Relaxed point defects in AgSiCuZnTeS3 (P1)

Each is one defect in a periodic cell, named by the atoms that it adds and removes. Nearby atoms may have rearranged, and its site needn't be the most stable one. Unless it was free, the lattice is the bulk crystal's, which may come from another functional.

One Cu vacancy (Ag8Cu7S24Si8Te8Zn8), relaxed in r2SCAN:
63
Lattice="0.0328 -11.4985 0.1665 5.8415 0.139 -10.4971 11.3245 17.2151 -0.4143" pbc="T T T"
S 15.618 9.994 -9.452
S 15.633 15.743 -9.545
Te 12.956 7.403 -9.395
S 9.985 4.22 -9.323
S 9.989 -1.49 -9.242
Te 7.299 1.684 -9.224
Te 7.326 -4.058 -9.108
Te 12.91 1.846 -9.121
Zn 14.323 11.505 -8.174
Zn 8.777 5.699 -8.005
Zn 14.428 5.744 -8.012
Cu 11.327 8.802 -7.968
Zn 8.744 -0.028 -7.858
Cu 5.653 -2.689 -7.688
Cu 5.729 -8.394 -7.626
S 12.698 10.296 -6.853
S 12.736 4.662 -6.813
S 10.264 7.107 -6.78
S 10.305 1.271 -6.731
S 7.059 4.607 -6.689
S 7.029 -1.152 -6.616
S 4.62 1.395 -6.611
S 4.6 -4.401 -6.524
Ag 14.004 14.265 -5.845
Ag 14.127 8.493 -5.673
Ag 8.527 2.704 -5.569
Si 11.575 5.891 -5.553
Si 11.463 11.574 -5.623
Ag 8.455 -2.997 -5.455
Si 5.856 0.144 -5.36
Si 5.88 -5.612 -5.285
S 12.682 12.764 -4.283
Te 10.068 4.48 -4.118
S 7.04 7.049 -4.08
S 12.722 7.055 -4.144
Te 10.012 10.194 -4.139
Te 4.361 -1.277 -3.951
S 7.065 1.309 -4.013
Te 4.412 -7.008 -3.822
Zn 11.446 14.256 -2.936
Zn 11.467 8.516 -2.815
Cu 8.438 5.842 -2.66
Zn 5.825 -2.941 -2.59
Cu 8.429 0.126 -2.555
Zn 5.819 2.778 -2.646
Cu 2.764 0.133 -2.498
Cu 2.747 -5.613 -2.426
S 9.767 7.394 -1.561
S 9.769 13.131 -1.63
S 7.379 4.129 -1.486
S 7.311 9.929 -1.548
S 4.113 1.658 -1.401
S 1.682 -7.326 -1.257
S 4.127 -4.09 -1.34
S 1.679 -1.591 -1.346
Ag 11.201 11.302 -0.466
Ag 11.212 5.546 -0.409
Ag 5.509 5.534 -0.34
Si 8.58 8.69 -0.314
Si 8.598 2.895 -0.184
Si 2.933 2.982 -0.154
Si 2.945 -2.803 -0.085
Ag 5.623 -0.072 -0.125
